Relaxed surfaces of Cr7C5 (Cmcm)

Miller indices refer to the conventional cell with roughly a = 2.9 Å, b = 9.4 Å, c = 17.0 Å. A slab's termination, or an adsorbate's site, needn't be the most stable one. Unless it was free, the lattice is the bulk crystal's, which may come from another functional.

A (001) slab (20 C and 28 Cr atoms), relaxed in RPBE:
48
Lattice="2.854 0 0 0 9.3375 0 0 0 29.7659" pbc="T T F"
Cr 1.427 3.358 7.269
Cr 0 8.027 7.269
C 0 2.141 7.463
C 1.427 6.81 7.463
Cr 1.427 1.037 8.412
Cr 0 5.705 8.412
C 1.427 4.348 8.881
C 0 9.016 8.881
Cr 0 3.037 9.418
Cr 1.427 7.706 9.418
C 1.427 1.911 10.486
C 0 6.58 10.486
Cr 0 0.557 10.69
Cr 1.427 5.226 10.69
Cr 0 2.929 11.899
Cr 1.427 7.597 11.899
C 1.427 4.204 12.401
C 0 8.873 12.401
Cr 1.427 0.808 13.002
Cr 0 5.477 13.002
C 0 2.042 13.683
C 1.427 6.711 13.683
Cr 1.427 3.24 14.183
Cr 0 7.909 14.183
Cr 0 1.429 15.583
Cr 1.427 6.097 15.583
C 1.427 2.627 16.083
C 0 7.296 16.083
Cr 0 3.861 16.764
Cr 1.427 8.53 16.764
C 0 0.465 17.364
C 1.427 5.134 17.364
Cr 1.427 1.74 17.866
Cr 0 6.409 17.866
Cr 1.427 4.112 19.076
Cr 0 8.781 19.076
C 0 2.758 19.279
C 1.427 7.427 19.279
Cr 1.427 1.632 20.348
Cr 0 6.301 20.348
C 0 0.321 20.884
C 1.427 4.99 20.884
Cr 0 3.632 21.354
Cr 1.427 8.301 21.354
C 1.427 2.528 22.303
C 0 7.196 22.303
Cr 0 1.311 22.496
Cr 1.427 5.979 22.496

A (001) slab with N added as an adsorbate (60 C, 84 Cr and 1 N atoms), relaxed in RPBE with the first 72 atoms held:
145
Lattice="8.562 0 0 0 9.3375 0 0 0 29.7659" pbc="T T F"
Cr 1.427 3.358 6.019
Cr 4.281 3.358 6.019
Cr 7.135 3.358 6.019
Cr 0 8.027 6.019
Cr 2.854 8.027 6.019
Cr 5.708 8.027 6.019
C 0 2.141 6.213
C 2.854 2.141 6.213
C 5.708 2.141 6.213
C 1.427 6.81 6.213
C 4.281 6.81 6.213
C 7.135 6.81 6.213
Cr 1.427 1.037 7.162
Cr 4.281 1.037 7.162
Cr 7.135 1.037 7.162
Cr 0 5.705 7.162
Cr 2.854 5.705 7.162
Cr 5.708 5.705 7.162
C 1.427 4.348 7.631
C 4.281 4.348 7.631
C 7.135 4.348 7.631
C 0 9.016 7.631
C 2.854 9.016 7.631
C 5.708 9.016 7.631
Cr 0 3.037 8.168
Cr 2.854 3.037 8.168
Cr 5.708 3.037 8.168
Cr 1.427 7.706 8.168
Cr 4.281 7.706 8.168
Cr 7.135 7.706 8.168
C 1.427 1.911 9.236
C 4.281 1.911 9.236
C 7.135 1.911 9.236
C 0 6.58 9.236
C 2.854 6.58 9.236
C 5.708 6.58 9.236
Cr 0 0.557 9.44
Cr 2.854 0.557 9.44
Cr 5.708 0.557 9.44
Cr 1.427 5.226 9.44
Cr 4.281 5.226 9.44
Cr 7.135 5.226 9.44
Cr 0 2.929 10.649
Cr 2.854 2.929 10.649
Cr 5.708 2.929 10.649
Cr 1.427 7.597 10.649
Cr 4.281 7.597 10.649
Cr 7.135 7.597 10.649
C 1.427 4.204 11.151
C 4.281 4.204 11.151
C 7.135 4.204 11.151
C 0 8.873 11.151
C 2.854 8.873 11.151
C 5.708 8.873 11.151
Cr 1.427 0.808 11.752
Cr 4.281 0.808 11.752
Cr 7.135 0.808 11.752
Cr 0 5.477 11.752
Cr 2.854 5.477 11.752
Cr 5.708 5.477 11.752
C 0 2.042 12.433
C 2.854 2.042 12.433
C 5.708 2.042 12.433
C 1.427 6.711 12.433
C 4.281 6.711 12.433
C 7.135 6.711 12.433
Cr 1.427 3.24 12.933
Cr 4.281 3.24 12.933
Cr 7.135 3.24 12.933
Cr 0 7.909 12.933
Cr 2.854 7.909 12.933
Cr 5.708 7.909 12.933
Cr 0 1.441 14.327
Cr 2.855 1.445 14.334
Cr 5.708 1.445 14.334
Cr 1.433 6.096 14.338
Cr 4.281 6.093 14.34
Cr 7.129 6.096 14.338
C 1.425 2.644 14.831
C 4.281 2.645 14.835
C 7.137 2.644 14.831
C 0 7.29 14.829
C 2.856 7.291 14.833
C 5.706 7.291 14.833
Cr 2.855 3.872 15.541
Cr 5.707 3.872 15.541
Cr 1.434 8.532 15.499
Cr 4.281 8.53 15.502
Cr 7.128 8.532 15.499
Cr 0 3.847 15.575
C 0 0.45 16.089
C 2.862 0.468 16.101
C 5.7 0.468 16.101
C 1.432 5.14 16.142
C 4.281 5.145 16.135
C 7.13 5.14 16.142
Cr 1.415 1.739 16.594
Cr 4.281 1.748 16.611
Cr 7.147 1.739 16.594
Cr 0 6.4 16.608
Cr 2.865 6.432 16.631
Cr 5.697 6.432 16.631
C 0 2.716 17.812
Cr 0 8.795 17.814
Cr 2.856 8.797 17.812
Cr 5.706 8.797 17.812
Cr 1.39 4.129 17.872
Cr 4.281 4.143 17.859
Cr 7.172 4.129 17.872
C 2.845 2.809 18.03
C 5.717 2.809 18.03
C 1.433 7.445 18.015
C 4.281 7.433 18.029
C 7.129 7.445 18.015
Cr 1.423 1.691 19.096
Cr 4.281 1.682 19.085
Cr 7.139 1.691 19.096
Cr 2.835 6.312 19.145
Cr 5.727 6.312 19.145
Cr 0 6.381 19.072
C 0 0.382 19.575
C 2.862 0.369 19.58
C 5.7 0.369 19.58
C 1.42 5.015 19.643
C 7.142 5.015 19.643
C 4.281 5.022 19.688
Cr 2.869 3.647 20.117
Cr 5.693 3.647 20.117
Cr 4.281 8.342 20.083
Cr 1.462 8.355 20.089
Cr 7.1 8.355 20.089
Cr 0 3.796 20.52
C 0 7.349 20.946
C 1.44 2.485 21.058
C 4.281 2.537 21.068
C 7.122 2.485 21.058
C 2.841 7.251 21.06
C 5.721 7.251 21.06
Cr 0 1.275 21.23
Cr 2.868 1.296 21.228
Cr 5.694 1.296 21.228
Cr 1.297 6.009 21.278
Cr 7.265 6.009 21.278
Cr 4.281 6.074 21.275
N 0 4.899 22.043

A (001) slab with O added as an adsorbate (60 C, 84 Cr and 1 O atoms), relaxed in RPBE with the first 72 atoms held:
145
Lattice="8.562 0 0 0 9.3375 0 0 0 29.7659" pbc="T T F"
Cr 1.427 3.358 6.019
Cr 4.281 3.358 6.019
Cr 7.135 3.358 6.019
Cr 0 8.027 6.019
Cr 2.854 8.027 6.019
Cr 5.708 8.027 6.019
C 0 2.141 6.213
C 2.854 2.141 6.213
C 5.708 2.141 6.213
C 1.427 6.81 6.213
C 4.281 6.81 6.213
C 7.135 6.81 6.213
Cr 1.427 1.037 7.162
Cr 4.281 1.037 7.162
Cr 7.135 1.037 7.162
Cr 0 5.705 7.162
Cr 2.854 5.705 7.162
Cr 5.708 5.705 7.162
C 1.427 4.348 7.631
C 4.281 4.348 7.631
C 7.135 4.348 7.631
C 0 9.016 7.631
C 2.854 9.016 7.631
C 5.708 9.016 7.631
Cr 0 3.037 8.168
Cr 2.854 3.037 8.168
Cr 5.708 3.037 8.168
Cr 1.427 7.706 8.168
Cr 4.281 7.706 8.168
Cr 7.135 7.706 8.168
C 1.427 1.911 9.236
C 4.281 1.911 9.236
C 7.135 1.911 9.236
C 0 6.58 9.236
C 2.854 6.58 9.236
C 5.708 6.58 9.236
Cr 0 0.557 9.44
Cr 2.854 0.557 9.44
Cr 5.708 0.557 9.44
Cr 1.427 5.226 9.44
Cr 4.281 5.226 9.44
Cr 7.135 5.226 9.44
Cr 0 2.929 10.649
Cr 2.854 2.929 10.649
Cr 5.708 2.929 10.649
Cr 1.427 7.597 10.649
Cr 4.281 7.597 10.649
Cr 7.135 7.597 10.649
C 1.427 4.204 11.151
C 4.281 4.204 11.151
C 7.135 4.204 11.151
C 0 8.873 11.151
C 2.854 8.873 11.151
C 5.708 8.873 11.151
Cr 1.427 0.808 11.752
Cr 4.281 0.808 11.752
Cr 7.135 0.808 11.752
Cr 0 5.477 11.752
Cr 2.854 5.477 11.752
Cr 5.708 5.477 11.752
C 0 2.042 12.433
C 2.854 2.042 12.433
C 5.708 2.042 12.433
C 1.427 6.711 12.433
C 4.281 6.711 12.433
C 7.135 6.711 12.433
Cr 1.427 3.24 12.933
Cr 4.281 3.24 12.933
Cr 7.135 3.24 12.933
Cr 0 7.909 12.933
Cr 2.854 7.909 12.933
Cr 5.708 7.909 12.933
Cr 0 1.432 14.324
Cr 2.855 1.436 14.331
Cr 5.707 1.436 14.331
Cr 1.433 6.088 14.333
Cr 4.281 6.085 14.335
Cr 7.129 6.088 14.333
C 1.425 2.635 14.83
C 4.281 2.635 14.833
C 7.137 2.635 14.83
C 0 7.282 14.825
C 2.856 7.282 14.831
C 5.706 7.282 14.831
Cr 2.855 3.864 15.534
Cr 5.708 3.864 15.534
Cr 1.435 8.52 15.501
Cr 4.281 8.522 15.495
Cr 7.128 8.52 15.501
Cr 0 3.843 15.563
C 0 0.441 16.086
C 2.862 0.457 16.099
C 5.7 0.457 16.099
C 1.432 5.131 16.138
C 4.281 5.136 16.13
C 7.13 5.131 16.138
Cr 1.418 1.728 16.592
Cr 4.281 1.737 16.61
Cr 7.144 1.728 16.592
Cr 0 6.39 16.603
Cr 2.863 6.423 16.629
Cr 5.699 6.423 16.629
C 0 2.695 17.837
Cr 4.281 4.12 17.844
Cr 0 8.788 17.813
Cr 2.864 8.79 17.812
Cr 5.698 8.79 17.812
Cr 1.391 4.108 17.864
Cr 7.171 4.108 17.864
C 2.845 2.781 18.019
C 5.717 2.781 18.019
C 1.436 7.439 18.016
C 4.281 7.419 18.03
C 7.126 7.439 18.016
Cr 1.412 1.687 19.098
Cr 4.281 1.654 19.082
Cr 7.15 1.687 19.098
Cr 2.84 6.292 19.134
Cr 5.722 6.292 19.134
Cr 0 6.371 19.056
C 2.86 0.345 19.593
C 5.702 0.345 19.593
C 0 0.358 19.581
C 1.42 5.001 19.63
C 7.142 5.001 19.63
C 4.281 4.998 19.661
Cr 2.872 3.632 20.107
Cr 5.69 3.632 20.107
Cr 1.458 8.323 20.084
Cr 4.281 8.304 20.086
Cr 7.104 8.323 20.084
Cr 0 3.736 20.439
C 0 7.331 20.95
C 1.44 2.476 21.059
C 4.281 2.527 21.063
C 7.122 2.476 21.059
C 2.829 7.192 21.057
C 5.733 7.192 21.057
Cr 0 1.253 21.23
Cr 2.866 1.287 21.228
Cr 5.696 1.287 21.228
Cr 1.289 5.988 21.257
Cr 4.281 6.028 21.262
Cr 7.273 5.988 21.257
O 0 4.838 22.107

A (001) slab with O added as an adsorbate (60 C, 84 Cr and 1 O atoms), relaxed in RPBE with the first 72 atoms held:
145
Lattice="8.562 0 0 0 9.3375 0 0 0 29.7659" pbc="T T F"
Cr 1.427 3.358 6.019
Cr 4.281 3.358 6.019
Cr 7.135 3.358 6.019
Cr 0 8.027 6.019
Cr 2.854 8.027 6.019
Cr 5.708 8.027 6.019
C 0 2.141 6.213
C 2.854 2.141 6.213
C 5.708 2.141 6.213
C 1.427 6.81 6.213
C 4.281 6.81 6.213
C 7.135 6.81 6.213
Cr 1.427 1.037 7.162
Cr 4.281 1.037 7.162
Cr 7.135 1.037 7.162
Cr 0 5.705 7.162
Cr 2.854 5.705 7.162
Cr 5.708 5.705 7.162
C 1.427 4.348 7.631
C 4.281 4.348 7.631
C 7.135 4.348 7.631
C 0 9.016 7.631
C 2.854 9.016 7.631
C 5.708 9.016 7.631
Cr 0 3.037 8.168
Cr 2.854 3.037 8.168
Cr 5.708 3.037 8.168
Cr 1.427 7.706 8.168
Cr 4.281 7.706 8.168
Cr 7.135 7.706 8.168
C 1.427 1.911 9.236
C 4.281 1.911 9.236
C 7.135 1.911 9.236
C 0 6.58 9.236
C 2.854 6.58 9.236
C 5.708 6.58 9.236
Cr 0 0.557 9.44
Cr 2.854 0.557 9.44
Cr 5.708 0.557 9.44
Cr 1.427 5.226 9.44
Cr 4.281 5.226 9.44
Cr 7.135 5.226 9.44
Cr 0 2.929 10.649
Cr 2.854 2.929 10.649
Cr 5.708 2.929 10.649
Cr 1.427 7.597 10.649
Cr 4.281 7.597 10.649
Cr 7.135 7.597 10.649
C 1.427 4.204 11.151
C 4.281 4.204 11.151
C 7.135 4.204 11.151
C 0 8.873 11.151
C 2.854 8.873 11.151
C 5.708 8.873 11.151
Cr 1.427 0.808 11.752
Cr 4.281 0.808 11.752
Cr 7.135 0.808 11.752
Cr 0 5.477 11.752
Cr 2.854 5.477 11.752
Cr 5.708 5.477 11.752
C 0 2.042 12.433
C 2.854 2.042 12.433
C 5.708 2.042 12.433
C 1.427 6.711 12.433
C 4.281 6.711 12.433
C 7.135 6.711 12.433
Cr 1.427 3.24 12.933
Cr 4.281 3.24 12.933
Cr 7.135 3.24 12.933
Cr 0 7.909 12.933
Cr 2.854 7.909 12.933
Cr 5.708 7.909 12.933
Cr 0.004 1.441 14.335
Cr 2.857 1.443 14.336
Cr 5.713 1.443 14.336
Cr 1.437 6.106 14.341
Cr 4.285 6.104 14.344
Cr 7.133 6.105 14.341
C 1.431 2.642 14.834
C 4.286 2.642 14.833
C 7.141 2.642 14.834
C 0.005 7.299 14.834
C 2.86 7.3 14.842
C 5.712 7.3 14.843
Cr 0.007 3.867 15.525
Cr 2.861 3.871 15.525
Cr 5.715 3.871 15.525
Cr 1.434 8.543 15.497
Cr 4.288 8.545 15.484
Cr 7.142 8.544 15.496
C 0.007 0.473 16.109
C 2.859 0.476 16.105
C 5.716 0.476 16.105
C 1.437 5.148 16.123
C 4.288 5.146 16.125
C 7.138 5.147 16.122
Cr 1.432 1.756 16.618
Cr 4.288 1.752 16.615
Cr 7.143 1.756 16.618
Cr 0.006 6.418 16.617
Cr 2.869 6.431 16.647
Cr 5.707 6.432 16.648
Cr 1.438 4.14 17.835
Cr 4.292 4.135 17.839
Cr 7.146 4.14 17.835
Cr 0.01 8.775 17.804
Cr 2.883 8.786 17.803
Cr 5.7 8.787 17.803
C 0.012 2.781 18.042
C 2.867 2.776 18.007
C 5.718 2.776 18.008
C 1.449 7.419 18.042
C 7.135 7.418 18.041
C 4.292 7.404 18.061
Cr 1.453 1.621 19.076
Cr 7.137 1.62 19.076
Cr 4.294 1.653 19.077
Cr 0.014 6.297 19.098
Cr 2.84 6.24 19.156
Cr 5.749 6.238 19.157
C 0.013 0.329 19.582
C 2.895 0.317 19.607
C 5.693 0.317 19.606
C 1.42 4.975 19.714
C 4.294 4.979 19.7
C 7.168 4.974 19.714
Cr 0.014 3.599 20.065
Cr 2.875 3.611 20.087
Cr 5.716 3.61 20.087
Cr 1.496 8.299 20.06
Cr 4.295 8.272 20.07
Cr 7.094 8.298 20.059
C 0.014 7.334 20.867
C 1.447 2.472 21.016
C 4.296 2.51 21.049
C 7.144 2.47 21.015
C 2.827 7.163 21.072
C 5.762 7.162 21.072
Cr 0.015 1.268 21.214
Cr 2.88 1.283 21.233
Cr 5.711 1.282 21.233
Cr 4.294 6.029 21.287
Cr 1.261 6.015 21.363
Cr 7.33 6.016 21.363
O 0.013 5.477 22.609

A (001) slab (60 C and 84 Cr atoms), relaxed in RPBE with the first 72 atoms held:
144
Lattice="8.562 0 0 0 9.3375 0 0 0 29.7659" pbc="T T F"
Cr 1.427 3.358 6.019
Cr 4.281 3.358 6.019
Cr 7.135 3.358 6.019
Cr 0 8.027 6.019
Cr 2.854 8.027 6.019
Cr 5.708 8.027 6.019
C 0 2.141 6.213
C 2.854 2.141 6.213
C 5.708 2.141 6.213
C 1.427 6.81 6.213
C 4.281 6.81 6.213
C 7.135 6.81 6.213
Cr 1.427 1.037 7.162
Cr 4.281 1.037 7.162
Cr 7.135 1.037 7.162
Cr 0 5.705 7.162
Cr 2.854 5.705 7.162
Cr 5.708 5.705 7.162
C 1.427 4.348 7.631
C 4.281 4.348 7.631
C 7.135 4.348 7.631
C 0 9.016 7.631
C 2.854 9.016 7.631
C 5.708 9.016 7.631
Cr 0 3.037 8.168
Cr 2.854 3.037 8.168
Cr 5.708 3.037 8.168
Cr 1.427 7.706 8.168
Cr 4.281 7.706 8.168
Cr 7.135 7.706 8.168
C 1.427 1.911 9.236
C 4.281 1.911 9.236
C 7.135 1.911 9.236
C 0 6.58 9.236
C 2.854 6.58 9.236
C 5.708 6.58 9.236
Cr 0 0.557 9.44
Cr 2.854 0.557 9.44
Cr 5.708 0.557 9.44
Cr 1.427 5.226 9.44
Cr 4.281 5.226 9.44
Cr 7.135 5.226 9.44
Cr 0 2.929 10.649
Cr 2.854 2.929 10.649
Cr 5.708 2.929 10.649
Cr 1.427 7.597 10.649
Cr 4.281 7.597 10.649
Cr 7.135 7.597 10.649
C 1.427 4.204 11.151
C 4.281 4.204 11.151
C 7.135 4.204 11.151
C 0 8.873 11.151
C 2.854 8.873 11.151
C 5.708 8.873 11.151
Cr 1.427 0.808 11.752
Cr 4.281 0.808 11.752
Cr 7.135 0.808 11.752
Cr 0 5.477 11.752
Cr 2.854 5.477 11.752
Cr 5.708 5.477 11.752
C 0 2.042 12.433
C 2.854 2.042 12.433
C 5.708 2.042 12.433
C 1.427 6.711 12.433
C 4.281 6.711 12.433
C 7.135 6.711 12.433
Cr 1.427 3.24 12.933
Cr 4.281 3.24 12.933
Cr 7.135 3.24 12.933
Cr 0 7.909 12.933
Cr 2.854 7.909 12.933
Cr 5.708 7.909 12.933
Cr 0 1.44 14.338
Cr 2.854 1.439 14.337
Cr 5.708 1.439 14.337
Cr 1.427 6.107 14.338
Cr 4.281 6.107 14.337
Cr 7.135 6.107 14.338
C 1.427 2.637 14.836
C 4.281 2.638 14.836
C 7.135 2.637 14.836
C 0 7.305 14.835
C 2.854 7.306 14.835
C 5.708 7.306 14.835
Cr 0 3.872 15.515
Cr 2.854 3.872 15.516
Cr 5.708 3.872 15.516
Cr 1.426 8.54 15.516
Cr 4.281 8.539 15.515
Cr 7.136 8.54 15.516
C 0 0.476 16.118
C 2.854 0.475 16.117
C 5.708 0.475 16.117
C 1.427 5.145 16.119
C 4.281 5.145 16.118
C 7.135 5.145 16.119
Cr 1.429 1.75 16.62
Cr 7.134 1.75 16.62
Cr 4.281 1.751 16.619
Cr 0 6.419 16.62
Cr 2.855 6.421 16.62
Cr 5.707 6.421 16.62
Cr 1.426 4.121 17.829
Cr 4.281 4.121 17.828
Cr 7.137 4.121 17.829
Cr 0 8.792 17.829
Cr 2.853 8.792 17.828
Cr 5.709 8.792 17.828
C 0 2.768 18.041
C 2.854 2.767 18.036
C 5.708 2.767 18.036
C 1.427 7.436 18.038
C 4.281 7.437 18.036
C 7.135 7.436 18.038
Cr 1.427 1.638 19.104
Cr 4.281 1.638 19.103
Cr 7.135 1.638 19.104
Cr 0 6.307 19.103
Cr 2.854 6.307 19.102
Cr 5.708 6.307 19.102
C 0 0.328 19.641
C 2.854 0.328 19.641
C 5.708 0.328 19.641
C 1.427 4.997 19.638
C 4.281 4.998 19.637
C 7.135 4.997 19.638
Cr 0 3.639 20.108
Cr 2.854 3.64 20.105
Cr 5.708 3.64 20.105
Cr 1.427 8.307 20.108
Cr 4.281 8.307 20.105
Cr 7.135 8.307 20.108
C 1.427 2.536 21.059
C 4.281 2.536 21.057
C 7.135 2.536 21.059
C 0 7.203 21.059
C 2.854 7.203 21.058
C 5.708 7.203 21.058
Cr 4.281 5.987 21.25
Cr 0 1.319 21.252
Cr 2.854 1.32 21.251
Cr 5.708 1.32 21.251
Cr 1.427 5.986 21.251
Cr 7.135 5.986 21.251
